Relaxed point defects in Co3NiSi8 (Pm-3m)

Each is one defect in a periodic cell, named by the atoms that it adds and removes. Nearby atoms may have rearranged, and its site needn't be the most stable one. Unless it was free, the lattice is the bulk crystal's, which may come from another functional.

Cu in place of one Co atom (Co23CuNi8Si64), relaxed in r2SCAN:
96
Lattice="10.6473 0 0 0 10.6473 0 0 0 10.6473" pbc="T T T"
Ni 0 0.004 0.004
Ni 5.324 -0.001 -0.001
Co 2.656 2.662 0.005
Co 7.991 2.662 0.005
Ni 0 5.319 0.004
Ni 5.324 5.324 -0.001
Si 1.382 1.301 1.301
Si 3.993 1.34 1.34
Si 6.655 1.34 1.34
Si 9.266 1.301 1.301
Si 1.382 4.023 1.301
Si 3.993 3.983 1.34
Si 6.655 3.983 1.34
Si 9.266 4.023 1.301
Si 1.344 6.677 1.34
Si 3.982 6.666 1.343
Si 6.665 6.666 1.343
Si 9.303 6.677 1.34
Si 1.344 9.294 1.34
Si 3.982 9.305 1.343
Si 6.665 9.305 1.343
Si 9.303 9.294 1.34
Co 2.656 0.005 2.662
Co 7.991 0.005 2.662
Cu 0 2.662 2.662
Co 5.324 2.662 2.662
Co 2.656 5.319 2.662
Co 7.991 5.319 2.662
Co 0 7.985 2.662
Co 5.324 7.985 2.662
Si 1.382 1.301 4.023
Si 3.993 1.34 3.983
Si 6.655 1.34 3.983
Si 9.266 1.301 4.023
Si 1.382 4.023 4.023
Si 3.993 3.983 3.983
Si 6.655 3.983 3.983
Si 9.266 4.023 4.023
Si 1.344 6.677 3.984
Si 3.982 6.666 3.981
Si 6.665 6.666 3.981
Si 9.303 6.677 3.984
Si 1.344 9.294 3.984
Si 3.982 9.305 3.981
Si 6.665 9.305 3.981
Si 9.303 9.294 3.984
Ni 0 0.004 5.319
Ni 5.324 -0.001 5.324
Co 2.656 2.662 5.319
Co 7.991 2.662 5.319
Ni 0 5.319 5.319
Ni 5.324 5.324 5.324
Co 2.664 7.985 5.325
Co 7.983 7.985 5.325
Si 1.344 1.34 6.677
Si 3.982 1.343 6.666
Si 6.665 1.343 6.666
Si 9.303 1.34 6.677
Si 1.344 3.984 6.677
Si 3.982 3.981 6.666
Si 6.665 3.981 6.666
Si 9.303 3.984 6.677
Si 1.343 6.665 6.665
Si 3.984 6.666 6.666
Si 6.663 6.666 6.666
Si 9.305 6.665 6.665
Si 1.343 9.306 6.665
Si 3.984 9.305 6.666
Si 6.663 9.305 6.666
Si 9.305 9.306 6.665
Co 0 2.662 7.985
Co 5.324 2.662 7.985
Co 2.664 5.325 7.985
Co 7.983 5.325 7.985
Co 0 7.985 7.985
Co 5.324 7.985 7.985
Co 2.664 10.646 7.985
Co 7.983 10.646 7.985
Si 1.344 1.34 9.294
Si 3.982 1.343 9.305
Si 6.665 1.343 9.305
Si 9.303 1.34 9.294
Si 1.344 3.984 9.294
Si 3.982 3.981 9.305
Si 6.665 3.981 9.305
Si 9.303 3.984 9.294
Si 1.343 6.665 9.306
Si 3.984 6.666 9.305
Si 6.663 6.666 9.305
Si 9.305 6.665 9.306
Si 1.343 9.306 9.306
Si 3.984 9.305 9.305
Si 6.663 9.305 9.305
Si 9.305 9.306 9.306
Co 2.664 7.985 10.646
Co 7.983 7.985 10.646

Cu in place of one Ni atom (Co24CuNi7Si64), relaxed in r2SCAN:
96
Lattice="10.6473 0 0 0 10.6473 0 0 0 10.6473" pbc="T T T"
Cu 0.003 0.002 0.001
Ni 5.326 0.001 0.001
Co 2.664 2.663 0.001
Co 7.989 2.663 0.001
Ni 0.003 5.325 0.001
Ni 5.326 5.325 0.001
Co 2.664 7.987 0.001
Co 7.989 7.987 0.001
Si 3.991 1.344 1.344
Si 6.661 1.344 1.344
Si 1.345 3.99 1.344
Si 3.985 3.984 1.343
Si 6.667 3.984 1.343
Si 9.307 3.99 1.344
Si 1.346 6.66 1.344
Si 3.985 6.666 1.343
Si 6.667 6.666 1.343
Si 9.307 6.66 1.344
Si 3.991 9.306 1.344
Si 6.662 9.306 1.344
Si 1.371 1.37 1.369
Si 9.281 1.37 1.37
Si 1.371 9.28 1.37
Si 9.281 9.28 1.37
Co 2.664 0.001 2.662
Co 7.989 0.001 2.662
Co 0.003 2.663 2.662
Co 5.326 2.664 2.664
Co 2.666 5.325 2.664
Co 7.987 5.325 2.664
Co 0.003 7.987 2.662
Co 5.326 7.986 2.664
Si 1.345 1.344 3.989
Si 3.985 1.344 3.984
Si 6.667 1.344 3.984
Si 9.307 1.344 3.989
Si 1.345 3.984 3.984
Si 3.985 3.984 3.983
Si 6.668 3.984 3.983
Si 9.308 3.984 3.984
Si 1.345 6.666 3.984
Si 3.985 6.666 3.983
Si 6.668 6.666 3.983
Si 9.308 6.666 3.984
Si 1.346 9.306 3.989
Si 3.985 9.306 3.984
Si 6.667 9.306 3.984
Si 9.307 9.306 3.989
Ni 0.003 0.001 5.325
Ni 5.326 0.001 5.325
Co 2.666 2.664 5.325
Co 7.987 2.664 5.325
Ni 0.003 5.325 5.325
Ni 5.326 5.325 5.325
Co 2.666 7.986 5.325
Co 7.987 7.986 5.325
Si 1.346 1.344 6.66
Si 3.985 1.344 6.665
Si 6.667 1.344 6.665
Si 9.307 1.344 6.66
Si 1.345 3.984 6.665
Si 3.985 3.984 6.666
Si 6.668 3.984 6.666
Si 9.308 3.984 6.665
Si 1.345 6.666 6.665
Si 3.985 6.666 6.666
Si 6.668 6.666 6.666
Si 9.308 6.666 6.665
Si 1.346 9.306 6.66
Si 3.985 9.306 6.665
Si 6.667 9.306 6.665
Si 9.307 9.306 6.66
Co 2.664 0.001 7.987
Co 7.989 0.002 7.987
Co 0.003 2.663 7.987
Co 5.326 2.664 7.985
Co 2.666 5.325 7.985
Co 7.987 5.325 7.985
Co 0.003 7.987 7.987
Co 5.326 7.986 7.985
Si 3.991 1.344 9.305
Si 6.662 1.344 9.305
Si 1.371 1.37 9.28
Si 9.281 1.37 9.28
Si 1.346 3.99 9.305
Si 3.985 3.984 9.306
Si 6.667 3.984 9.306
Si 9.307 3.99 9.305
Si 1.346 6.66 9.305
Si 3.985 6.666 9.306
Si 6.667 6.666 9.306
Si 9.307 6.66 9.305
Si 1.371 9.28 9.28
Si 3.991 9.306 9.305
Si 6.662 9.306 9.305
Si 9.282 9.28 9.28

Cu in place of one Si atom (Co24CuNi8Si63), relaxed in r2SCAN:
96
Lattice="10.6473 0 0 0 10.6473 0 0 0 10.6473" pbc="T T T"
Cu 1.324 1.324 1.324
Si 3.969 1.344 1.344
Si 6.665 1.343 1.343
Si 9.314 1.344 1.344
Si 1.344 3.969 1.344
Si 3.991 3.991 1.344
Si 6.665 3.984 1.343
Si 9.297 3.988 1.342
Si 1.343 6.665 1.343
Si 3.984 6.665 1.343
Si 6.666 6.666 1.343
Si 9.303 6.665 1.343
Si 1.344 9.314 1.344
Si 3.988 9.297 1.342
Si 6.665 9.303 1.343
Si 9.299 9.299 1.348
Co 5.325 2.667 2.667
Co 10.613 2.698 2.698
Co 2.667 5.325 2.667
Co 7.983 5.325 2.665
Co 5.325 7.983 2.665
Co 10.642 7.981 2.667
Co 2.698 10.613 2.698
Co 7.981 10.642 2.667
Si 1.344 1.344 3.969
Si 3.991 1.344 3.991
Si 6.665 1.343 3.984
Si 9.297 1.342 3.988
Si 1.344 3.991 3.991
Si 3.987 3.987 3.987
Si 6.665 3.984 3.984
Si 9.297 3.99 3.99
Si 1.343 6.665 3.984
Si 3.984 6.665 3.984
Si 6.666 6.666 3.982
Si 9.301 6.666 3.985
Si 1.342 9.297 3.988
Si 3.99 9.297 3.99
Si 6.666 9.301 3.985
Si 9.298 9.298 3.987
Co 2.667 2.667 5.325
Co 7.983 2.665 5.325
Ni 5.327 5.327 5.327
Ni 10.645 5.327 5.327
Co 2.665 7.983 5.325
Co 7.983 7.983 5.327
Ni 5.327 10.645 5.327
Ni 10.645 10.645 5.324
Si 1.343 1.343 6.665
Si 3.984 1.343 6.665
Si 6.666 1.343 6.666
Si 9.303 1.343 6.665
Si 1.343 3.984 6.665
Si 3.984 3.984 6.665
Si 6.666 3.982 6.666
Si 9.301 3.985 6.666
Si 1.343 6.666 6.666
Si 3.982 6.666 6.666
Si 6.666 6.666 6.666
Si 9.306 6.666 6.666
Si 1.343 9.303 6.665
Si 3.985 9.301 6.666
Si 6.666 9.306 6.666
Si 9.304 9.304 6.663
Co 5.325 2.665 7.983
Co 10.642 2.667 7.981
Co 2.665 5.325 7.983
Co 7.983 5.327 7.983
Co 5.327 7.983 7.983
Co 10.645 7.985 7.985
Co 2.667 10.642 7.981
Co 7.985 10.645 7.985
Si 1.344 1.344 9.314
Si 3.988 1.342 9.297
Si 6.665 1.343 9.303
Si 9.299 1.348 9.299
Si 1.342 3.988 9.297
Si 3.99 3.99 9.297
Si 6.666 3.985 9.301
Si 9.298 3.987 9.298
Si 1.343 6.665 9.303
Si 3.985 6.666 9.301
Si 6.666 6.666 9.306
Si 9.304 6.663 9.304
Si 1.348 9.299 9.299
Si 3.987 9.298 9.298
Si 6.663 9.304 9.304
Si 9.292 9.292 9.292
Co 2.698 2.698 10.613
Co 7.981 2.667 10.642
Ni 5.327 5.327 10.645
Ni 10.645 5.324 10.645
Co 2.667 7.981 10.642
Co 7.985 7.985 10.645
Ni 5.324 10.645 10.645
Ni 10.611 10.611 10.611

P in place of one Co atom (Co23Ni8PSi64), relaxed in r2SCAN:
96
Lattice="10.6473 0 0 0 10.6473 0 0 0 10.6473" pbc="T T T"
Ni 0.003 0.011 0.01
Ni 5.326 0.006 0.005
Co 2.639 2.663 0.02
Co 8.014 2.663 0.02
Ni 0.003 5.315 0.011
Ni 5.326 5.321 0.006
Co 2.669 7.987 0.002
Co 7.983 7.987 0.002
Si 1.427 1.254 1.253
Si 4.007 1.342 1.341
Si 6.646 1.342 1.341
Si 9.225 1.253 1.252
Si 4.007 3.985 1.341
Si 6.645 3.985 1.341
Si 1.427 4.074 1.253
Si 9.225 4.074 1.253
Si 1.348 6.694 1.336
Si 3.985 6.666 1.344
Si 6.668 6.666 1.344
Si 9.304 6.694 1.336
Si 1.348 9.28 1.336
Si 3.985 9.308 1.344
Si 6.668 9.308 1.344
Si 9.304 9.28 1.336
Co 2.638 0.021 2.663
Co 8.014 0.021 2.663
P 0.002 2.664 2.663
Co 5.326 2.663 2.662
Co 2.639 5.305 2.663
Co 8.013 5.306 2.663
Co 0.003 7.987 2.662
Co 5.326 7.987 2.663
Si 4.007 1.342 3.984
Si 6.645 1.342 3.984
Si 4.007 3.984 3.984
Si 6.645 3.985 3.984
Si 1.348 6.694 3.989
Si 3.985 6.666 3.982
Si 6.668 6.666 3.982
Si 9.304 6.694 3.989
Si 1.348 9.28 3.989
Si 3.984 9.308 3.982
Si 6.668 9.308 3.982
Si 9.305 9.28 3.989
Si 1.427 1.253 4.073
Si 9.225 1.253 4.073
Si 1.428 4.074 4.073
Si 9.225 4.074 4.073
Ni 0.003 0.011 5.315
Ni 5.326 0.006 5.32
Co 2.639 2.663 5.305
Co 8.013 2.663 5.305
Ni 0.003 5.315 5.315
Ni 5.326 5.321 5.32
Co 2.668 7.987 5.323
Co 7.984 7.987 5.324
Si 1.349 1.337 6.693
Si 3.985 1.345 6.666
Si 6.668 1.345 6.666
Si 9.304 1.337 6.693
Si 1.348 3.989 6.693
Si 3.985 3.982 6.666
Si 6.668 3.983 6.666
Si 9.304 3.989 6.693
Si 1.352 6.668 6.668
Si 3.991 6.669 6.668
Si 6.661 6.669 6.668
Si 9.3 6.668 6.668
Si 1.353 9.306 6.668
Si 3.992 9.304 6.668
Si 6.66 9.304 6.669
Si 9.3 9.306 6.668
Co 2.669 0.003 7.986
Co 7.983 0.002 7.987
Co 0.003 2.663 7.986
Co 5.326 2.664 7.987
Co 2.668 5.324 7.986
Co 7.984 5.324 7.986
Co 0.003 7.987 7.987
Co 5.326 7.986 7.986
Si 1.349 1.337 9.279
Si 3.985 1.344 9.307
Si 6.668 1.345 9.307
Si 9.304 1.337 9.279
Si 1.348 3.989 9.279
Si 3.984 3.983 9.307
Si 6.668 3.983 9.307
Si 9.305 3.989 9.28
Si 1.353 6.668 9.306
Si 3.992 6.669 9.304
Si 6.661 6.669 9.304
Si 9.3 6.668 9.306
Si 1.353 9.306 9.306
Si 3.992 9.304 9.304
Si 6.66 9.304 9.304
Si 9.3 9.306 9.306

P in place of one Ni atom (Co24Ni7PSi64), relaxed in r2SCAN:
96
Lattice="10.6473 0 0 0 10.6473 0 0 0 10.6473" pbc="T T T"
P 0.003 0.002 0.001
Ni 5.327 0.001 0.001
Co 2.649 2.648 0.001
Co 8.004 2.648 0.001
Ni 0.003 5.325 0.001
Ni 5.326 5.325 0.001
Co 2.649 8.002 0.001
Co 8.004 8.002 0.001
Si 4.005 1.346 1.345
Si 6.648 1.346 1.345
Si 1.347 4.004 1.345
Si 3.985 3.984 1.343
Si 6.667 3.984 1.343
Si 9.306 4.004 1.345
Si 1.347 6.647 1.345
Si 9.305 6.647 1.345
Si 3.985 6.666 1.343
Si 6.667 6.666 1.343
Si 4.005 9.305 1.345
Si 6.648 9.304 1.345
Si 1.418 1.417 1.416
Si 9.235 1.417 1.416
Si 1.418 9.234 1.416
Si 9.235 9.234 1.416
Co 2.649 0.001 2.647
Co 8.004 0.001 2.647
Co 0.003 2.648 2.647
Co 0.003 8.002 2.647
Co 5.326 2.663 2.662
Co 2.664 5.325 2.662
Co 7.989 5.325 2.662
Co 5.326 7.988 2.662
Si 1.347 1.346 4.003
Si 3.985 1.344 3.984
Si 6.667 1.343 3.984
Si 9.306 1.346 4.003
Si 1.345 3.984 3.984
Si 3.986 3.985 3.984
Si 6.666 3.985 3.985
Si 9.308 3.984 3.984
Si 1.345 6.666 3.984
Si 3.986 6.665 3.984
Si 6.666 6.665 3.985
Si 9.308 6.666 3.984
Si 1.347 9.305 4.003
Si 3.985 9.307 3.984
Si 6.667 9.307 3.984
Si 9.306 9.304 4.003
Ni 0.002 0.001 5.325
Ni 5.326 0.002 5.325
Co 2.664 2.663 5.325
Co 7.989 2.663 5.325
Ni 0.003 5.325 5.325
Ni 5.325 5.325 5.324
Co 2.664 7.988 5.325
Co 7.989 7.988 5.325
Si 1.347 1.346 6.646
Si 9.306 1.346 6.646
Si 1.347 9.304 6.646
Si 9.305 9.304 6.646
Si 3.985 1.343 6.665
Si 6.667 1.343 6.666
Si 1.345 3.984 6.665
Si 3.986 3.985 6.665
Si 6.666 3.985 6.664
Si 9.308 3.984 6.666
Si 1.344 6.666 6.666
Si 3.986 6.665 6.665
Si 6.666 6.665 6.664
Si 9.308 6.666 6.666
Si 3.985 9.307 6.666
Si 6.667 9.307 6.666
Co 2.649 0.001 8.002
Co 8.004 0.001 8.002
Co 0.003 2.648 8.002
Co 5.326 2.663 7.987
Co 2.664 5.325 7.987
Co 7.989 5.325 7.987
Co 0.003 8.002 8.002
Co 5.326 7.988 7.987
Si 1.418 1.416 9.233
Si 9.235 1.417 9.233
Si 1.418 9.234 9.233
Si 9.235 9.234 9.233
Si 4.005 1.346 9.304
Si 6.648 1.346 9.304
Si 1.347 4.004 9.304
Si 3.985 3.984 9.306
Si 6.667 3.984 9.306
Si 9.306 4.004 9.304
Si 1.347 6.647 9.304
Si 9.305 6.647 9.304
Si 3.985 6.666 9.306
Si 6.667 6.666 9.307
Si 4.005 9.304 9.304
Si 6.648 9.304 9.304

P in place of one Si atom (Co24Ni8PSi63), relaxed in r2SCAN:
96
Lattice="10.6473 0 0 0 10.6473 0 0 0 10.6473" pbc="T T T"
Ni 0.036 0.035 0.035
Co 2.629 2.628 0.036
Co 7.985 2.666 0
Ni 5.319 5.318 0.004
Co 2.667 7.984 0
Co 7.996 7.995 0.004
P 1.348 1.346 1.345
Si 4.019 1.342 1.342
Si 6.667 1.343 1.343
Si 9.27 1.342 1.342
Si 1.343 4.018 1.341
Si 3.979 3.978 1.347
Si 6.669 3.984 1.343
Si 9.315 3.977 1.338
Si 1.344 6.666 1.343
Si 3.985 6.668 1.343
Si 6.668 6.667 1.342
Si 9.308 6.669 1.343
Si 1.343 9.27 1.342
Si 3.979 9.314 1.339
Si 6.669 9.307 1.343
Si 9.314 9.313 1.346
Co 2.629 0.037 2.627
Co 0.039 2.626 2.626
Co 7.985 0 2.666
Co 5.329 2.665 2.665
Co 2.666 5.328 2.664
Co 7.997 5.318 2.659
Co 0.001 7.985 2.666
Co 5.32 7.995 2.659
Si 1.343 1.342 4.017
Si 3.979 1.347 3.977
Si 6.669 1.344 3.984
Si 9.316 1.339 3.977
Si 1.348 3.977 3.977
Si 3.986 3.985 3.985
Si 6.673 3.984 3.984
Si 9.324 3.967 3.967
Si 1.345 6.668 3.983
Si 3.985 6.671 3.984
Si 6.667 6.666 3.977
Si 9.307 6.664 3.984
Si 1.34 9.314 3.977
Si 3.969 9.323 3.967
Si 6.665 9.305 3.984
Si 9.305 9.304 3.986
Ni 5.319 0.004 5.317
Co 2.666 2.665 5.328
Co 7.997 2.66 5.318
Ni 0.006 5.317 5.317
Ni 5.326 5.325 5.324
Co 2.661 7.995 5.318
Co 7.986 7.985 5.326
Ni -0.001 10.645 5.33
Si 1.344 1.343 6.666
Si 3.985 1.344 6.667
Si 6.668 1.343 6.666
Si 9.308 1.344 6.668
Si 1.345 3.984 6.667
Si 3.985 3.984 6.67
Si 6.668 3.978 6.665
Si 9.307 3.985 6.664
Si 1.344 6.667 6.666
Si 3.979 6.667 6.666
Si 6.667 6.667 6.666
Si 9.314 6.667 6.666
Si 1.345 9.307 6.668
Si 3.986 9.306 6.664
Si 6.668 9.313 6.667
Si 9.306 9.304 6.669
Co 2.667 0 7.984
Co 7.996 0.004 7.994
Co 0.001 2.666 7.984
Co 5.32 2.66 7.994
Co 2.661 5.319 7.994
Co 7.986 5.326 7.984
Co 0.005 7.994 7.994
Co 5.327 7.985 7.985
Si 1.344 1.343 9.27
Si 3.979 1.339 9.314
Si 6.669 1.344 9.306
Si 9.314 1.347 9.313
Si 1.341 3.978 9.314
Si 3.969 3.968 9.322
Si 6.665 3.985 9.305
Si 9.305 3.987 9.304
Si 1.345 6.668 9.306
Si 3.986 6.665 9.305
Si 6.668 6.667 9.312
Si 9.306 6.67 9.304
Si 1.347 9.313 9.312
Si 3.987 9.305 9.304
Si 6.671 9.305 9.304
Si 9.324 9.322 9.322
Ni -0.001 5.33 10.645
Ni 5.331 10.645 10.645

Ga in place of one Co atom (Co23GaNi8Si64), relaxed in r2SCAN:
96
Lattice="10.6473 0 0 0 10.6473 0 0 0 10.6473" pbc="T T T"
Ni 5.326 0 -0.001
Co 2.665 2.663 0.001
Co 7.988 2.663 0.001
Ni 5.326 5.327 -0.001
Si 1.443 1.244 1.244
Si 9.209 1.244 1.243
Si 1.443 4.083 1.243
Si 9.209 4.083 1.243
Si 4.008 1.341 1.34
Si 6.644 1.341 1.34
Si 4.008 3.986 1.34
Si 6.644 3.986 1.34
Si 1.349 6.689 1.338
Si 3.99 6.672 1.341
Si 6.662 6.672 1.34
Si 9.303 6.689 1.338
Si 1.349 9.284 1.339
Si 3.99 9.302 1.34
Si 6.662 9.302 1.34
Si 9.303 9.284 1.339
Co 2.665 0.001 2.663
Co 7.988 0.001 2.663
Ga 0.002 2.664 2.663
Co 5.326 2.663 2.663
Co 2.665 5.325 2.663
Co 7.988 5.325 2.663
Co 0.003 7.987 2.662
Co 5.326 7.987 2.663
Si 4.008 1.341 3.985
Si 6.644 1.341 3.985
Si 4.008 3.985 3.985
Si 6.644 3.986 3.985
Si 1.349 6.689 3.987
Si 3.99 6.672 3.985
Si 6.662 6.672 3.985
Si 9.304 6.689 3.987
Si 1.349 9.284 3.987
Si 3.99 9.302 3.985
Si 6.663 9.302 3.985
Si 9.304 9.284 3.987
Si 1.443 1.244 4.082
Si 9.209 1.244 4.082
Si 1.443 4.083 4.082
Si 9.209 4.083 4.083
Ni 5.326 0 5.326
Co 2.665 2.663 5.325
Co 7.988 2.663 5.325
Ni 0.002 5.328 5.328
Ni 5.326 5.327 5.326
Co 2.668 7.987 5.327
Co 7.984 7.987 5.327
Ni 0.002 10.646 5.327
Si 1.349 1.339 6.689
Si 3.99 1.341 6.672
Si 6.662 1.341 6.672
Si 9.303 1.339 6.689
Si 1.349 3.987 6.689
Si 3.99 3.986 6.672
Si 6.663 3.986 6.672
Si 9.304 3.987 6.689
Si 1.35 6.671 6.671
Si 3.989 6.668 6.668
Si 6.664 6.669 6.668
Si 9.302 6.671 6.671
Si 1.351 9.303 6.67
Si 3.989 9.305 6.668
Si 6.663 9.305 6.668
Si 9.302 9.303 6.671
Co 2.669 -0.001 7.986
Co 0.002 2.663 7.986
Co 5.326 2.664 7.987
Co 2.668 5.327 7.986
Co 7.984 5.328 7.986
Co 0.003 7.988 7.987
Co 5.326 7.986 7.986
Co 7.983 10.646 7.986
Si 1.349 1.339 9.284
Si 3.99 1.341 9.301
Si 6.662 1.341 9.301
Si 9.303 1.339 9.284
Si 1.349 3.987 9.284
Si 3.99 3.986 9.301
Si 6.663 3.986 9.301
Si 9.304 3.987 9.284
Si 1.351 6.671 9.303
Si 3.989 6.669 9.305
Si 6.664 6.669 9.304
Si 9.302 6.671 9.302
Si 1.351 9.303 9.303
Si 3.989 9.305 9.304
Si 6.663 9.305 9.304
Si 9.302 9.303 9.303
Ni 0.003 -0.001 10.646
Ni 0.002 5.328 10.645
Co 2.669 7.987 10.646
Co 7.983 7.987 10.646

Ga in place of one Ni atom (Co24GaNi7Si64), relaxed in r2SCAN:
96
Lattice="10.6473 0 0 0 10.6473 0 0 0 10.6473" pbc="T T T"
Ga 0.003 0.001 0.001
Ni 5.326 0.001 0.001
Co 2.669 2.668 0.001
Co 7.984 2.668 0.001
Ni 0.003 5.325 0.001
Ni 5.326 5.325 0.001
Co 2.669 7.982 0.001
Co 7.983 7.982 0.001
Si 4.003 1.346 1.345
Si 6.649 1.346 1.345
Si 1.347 4.002 1.345
Si 3.99 3.989 1.346
Si 6.662 3.989 1.346
Si 9.306 4.002 1.345
Si 1.347 6.648 1.345
Si 9.305 6.648 1.345
Si 3.99 6.661 1.346
Si 6.662 6.661 1.346
Si 4.003 9.304 1.345
Si 6.649 9.304 1.345
Si 1.427 1.427 1.426
Si 9.225 1.427 1.426
Si 1.428 9.224 1.426
Si 9.225 9.224 1.426
Co 2.669 0.001 2.667
Co 7.984 0.001 2.667
Co 0.003 2.668 2.667
Co 5.326 2.666 2.666
Co 2.668 5.325 2.666
Co 7.985 5.325 2.666
Co 0.003 7.982 2.667
Co 5.326 7.984 2.666
Si 1.347 1.346 4.002
Si 3.99 1.347 3.989
Si 6.662 1.347 3.989
Si 9.305 1.346 4.002
Si 1.348 3.989 3.989
Si 3.986 3.985 3.984
Si 6.666 3.985 3.984
Si 9.305 3.989 3.989
Si 1.348 6.661 3.989
Si 3.986 6.665 3.984
Si 6.667 6.665 3.984
Si 9.305 6.661 3.989
Si 1.347 9.304 4.002
Si 3.99 9.303 3.989
Si 6.662 9.303 3.989
Si 9.306 9.304 4.002
Ni 0.003 0.001 5.325
Ni 5.326 0.001 5.325
Co 2.668 2.667 5.325
Co 7.985 2.667 5.325
Ni 0.003 5.325 5.325
Ni 5.326 5.325 5.325
Co 2.668 7.984 5.325
Co 7.985 7.984 5.325
Si 1.347 1.346 6.648
Si 9.305 1.346 6.648
Si 1.347 9.304 6.648
Si 9.306 9.304 6.648
Si 3.99 1.347 6.66
Si 6.662 1.347 6.66
Si 1.348 3.989 6.66
Si 3.986 3.985 6.665
Si 6.666 3.985 6.665
Si 9.305 3.989 6.66
Si 1.348 6.661 6.661
Si 3.986 6.665 6.665
Si 6.667 6.665 6.665
Si 9.305 6.661 6.661
Si 3.99 9.303 6.66
Si 6.662 9.304 6.66
Co 2.669 0.001 7.982
Co 7.983 0.001 7.982
Co 0.003 2.668 7.982
Co 5.326 2.667 7.983
Co 2.668 5.325 7.983
Co 7.985 5.325 7.983
Co 0.003 7.983 7.982
Co 5.326 7.984 7.983
Si 1.428 1.426 9.223
Si 9.225 1.427 9.223
Si 1.428 9.224 9.223
Si 9.225 9.224 9.223
Si 4.003 1.346 9.304
Si 6.649 1.346 9.304
Si 1.347 4.002 9.304
Si 3.99 3.989 9.303
Si 6.662 3.989 9.303
Si 9.306 4.002 9.304
Si 1.347 6.648 9.304
Si 9.305 6.648 9.304
Si 3.99 6.661 9.303
Si 6.662 6.661 9.303
Si 4.004 9.304 9.304
Si 6.649 9.304 9.304

Ga in place of one Si atom (Co24GaNi8Si63), relaxed in r2SCAN:
96
Lattice="10.6473 0 0 0 10.6473 0 0 0 10.6473" pbc="T T T"
Co 7.984 7.983 -0.001
Ga 1.335 1.333 1.333
Si 3.994 1.344 1.343
Si 6.667 1.344 1.344
Si 9.298 1.346 1.345
Si 1.345 3.993 1.343
Si 3.991 3.989 1.344
Si 6.667 3.986 1.343
Si 9.3 3.989 1.343
Si 1.345 6.666 1.344
Si 3.988 6.666 1.343
Si 6.669 6.667 1.344
Si 9.304 6.666 1.343
Si 1.347 9.297 1.345
Si 3.99 9.299 1.343
Si 6.667 9.303 1.343
Si 9.302 9.301 1.346
Co 5.329 2.668 2.667
Co 10.611 2.703 2.703
Co 2.669 5.328 2.667
Co 7.982 5.33 2.666
Co 5.331 7.981 2.666
Co 10.646 7.982 2.666
Co 2.705 10.61 2.703
Co 7.983 10.645 2.666
Si 1.345 1.344 3.992
Si 3.991 1.344 3.989
Si 6.667 1.344 3.986
Si 9.3 1.344 3.989
Si 1.345 3.989 3.989
Si 3.987 3.986 3.985
Si 6.667 3.986 3.985
Si 9.292 3.999 3.998
Si 1.345 6.666 3.986
Si 3.987 6.665 3.985
Si 6.669 6.667 3.987
Si 9.305 6.668 3.985
Si 1.345 9.299 3.989
Si 4 9.291 3.998
Si 6.669 9.304 3.985
Si 9.305 9.304 3.984
Ni 5.332 -0.001 5.331
Co 2.669 2.668 5.328
Co 7.982 2.666 5.329
Ni 0 5.331 5.331
Ni 5.328 5.327 5.326
Co 2.667 7.981 5.329
Co 7.987 7.986 5.326
Ni 0 10.646 5.327
Si 1.345 1.344 6.665
Si 3.988 1.344 6.665
Si 6.669 1.344 6.667
Si 9.304 1.344 6.666
Si 1.345 3.986 6.665
Si 3.987 3.986 6.665
Si 6.669 3.988 6.667
Si 9.305 3.986 6.667
Si 1.346 6.667 6.667
Si 3.989 6.668 6.667
Si 6.668 6.667 6.667
Si 9.304 6.667 6.667
Si 1.345 9.303 6.666
Si 3.987 9.304 6.667
Si 6.669 9.302 6.667
Si 9.307 9.306 6.665
Co 7.984 0 7.982
Co 5.331 2.666 7.98
Co 10.646 2.667 7.982
Co 2.667 5.33 7.98
Co 7.987 5.327 7.986
Co 0.001 7.983 7.982
Co 5.328 7.986 7.986
Co 2.668 10.645 7.982
Si 1.347 1.346 9.296
Si 3.99 1.344 9.299
Si 6.667 1.344 9.303
Si 9.302 1.346 9.301
Si 1.345 3.989 9.299
Si 4 3.999 9.29
Si 6.669 3.986 9.304
Si 9.305 3.985 9.304
Si 1.345 6.666 9.303
Si 3.987 6.668 9.304
Si 6.669 6.668 9.302
Si 9.307 6.665 9.305
Si 1.348 9.301 9.301
Si 3.986 9.304 9.304
Si 6.666 9.306 9.305
Si 9.29 9.289 9.288
Co 2.705 2.704 10.609
Co 7.983 2.667 10.645
Ni 0 5.327 10.645
Ni 5.333 5.331 10.646
Co 2.668 7.982 10.645
Ni 5.329 10.646 10.645
Ni 10.61 10.609 10.609
